Relaxed structures: In0.1875Al0.5Ga0.3125As/GaAs on GaAs(110)

Each layer is strained to the substrate's lattice, and an alloy is one quasirandom cell.

A superlattice of the two layers (Al16As64Ga42In6), relaxed in r2SCAN:
128
Lattice="7.9917 0 0 0 11.302 0 0 0 32.3781" pbc="T T T"
In 3.995 5.657 1.047
In 0 0.003 1.053
As 1.998 4.038 1.067
As 5.994 4.043 1.07
In 0.002 5.656 1.055
As 2.088 9.783 1.073
As 5.905 9.782 1.072
Al 3.998 11.282 1.076
As 3.993 1.357 3.128
As 0.005 1.44 3.219
Al 2.016 2.796 3.158
Ga 5.979 2.79 3.161
As 0 7.114 3.204
As 3.996 7.093 3.213
Ga 2.01 8.494 3.163
Ga 5.982 8.494 3.165
As 2.013 4.232 5.158
As 5.979 4.231 5.162
Al 3.997 5.646 5.159
Ga 7.99 5.644 5.156
As 1.999 9.91 5.165
As 5.992 9.912 5.164
Al 0 11.294 5.161
Al 3.995 11.297 5.161
As 0.002 1.445 7.1
As 0.004 7.113 7.113
As 3.994 7.092 7.106
As 3.996 1.357 7.194
Al 2.017 2.795 7.158
Al 5.977 2.789 7.161
Al 2.012 8.493 7.164
Ga 5.984 8.489 7.162
As 1.998 4.031 9.25
Al 3.997 11.282 9.249
In 0.002 0.005 9.268
As 5.994 4.036 9.25
In 0 5.653 9.262
In 3.996 5.655 9.272
As 2.09 9.779 9.251
As 5.907 9.783 9.25
As 3.994 1.349 11.304
Al 2.018 2.794 11.339
Ga 5.979 2.787 11.34
Ga 2.011 8.504 11.348
Ga 5.982 8.504 11.346
As 0.006 1.438 11.439
As 0 7.127 11.402
As 3.996 7.101 11.432
Al 3.996 0.002 13.346
As 2.007 4.24 13.324
As 5.985 4.24 13.325
Al 7.99 0.001 13.395
Al 3.996 5.656 13.385
Ga 7.99 5.653 13.353
As 1.998 9.907 13.356
As 5.993 9.907 13.354
As 3.995 1.432 15.338
Al 1.995 2.841 15.343
Al 5.995 2.838 15.343
Al 1.998 8.481 15.347
Ga 5.996 8.474 15.347
As 0 1.431 15.376
As 0.003 7.062 15.358
As 3.993 7.07 15.375
Ga 3.995 0.016 17.346
As 5.992 4.249 17.348
As 1.998 4.251 17.348
As 1.996 9.901 17.346
As 5.994 9.9 17.345
Ga 7.99 0.014 17.37
Ga 3.996 5.665 17.374
Ga 7.989 5.662 17.364
As 3.996 1.427 19.349
As 7.99 1.431 19.359
Ga 1.998 2.843 19.352
Ga 5.992 2.844 19.354
As -0.001 7.083 19.354
As 3.995 7.084 19.36
Ga 1.998 8.498 19.354
Ga 5.993 8.497 19.352
Ga 3.995 0.02 21.352
Ga 7.991 0.02 21.351
As 1.998 4.255 21.353
As 5.992 4.256 21.354
Ga 3.995 5.67 21.352
Ga 7.991 5.671 21.351
As 1.997 9.908 21.354
As 5.993 9.908 21.352
As -0.001 1.432 23.345
As -0.001 7.084 23.349
As 3.995 7.085 23.345
As 3.995 1.428 23.356
Ga 1.998 2.843 23.354
Ga 5.992 2.843 23.355
Ga 1.998 8.498 23.355
Ga 5.993 8.498 23.354
Ga -0.001 0.02 25.339
Ga -0.001 5.668 25.343
Ga 3.995 5.67 25.335
Ga 3.995 0.021 25.363
As 1.998 4.257 25.354
As 5.992 4.257 25.355
As 1.996 9.907 25.358
As 5.994 9.907 25.358
As -0.001 1.438 27.327
As -0.001 7.068 27.346
As 3.995 7.079 27.328
As 3.995 1.437 27.364
Ga 1.997 2.849 27.36
Ga 5.994 2.849 27.362
Ga 1.995 8.487 27.356
Ga 5.995 8.487 27.355
Ga 0 0.012 29.306
Ga -0.001 5.661 29.349
Ga 3.996 5.662 29.314
As 1.997 9.914 29.349
As 5.994 9.914 29.349
Ga 3.996 0.012 29.354
As 2.005 4.25 29.375
As 5.986 4.249 29.379
As 0 1.442 31.265
As 0 7.134 31.296
As 3.996 7.106 31.268
As 3.995 1.353 31.398
Ga 2.017 2.793 31.352
Ga 5.974 2.792 31.358
Ga 2.011 8.508 31.353
Ga 5.981 8.507 31.353
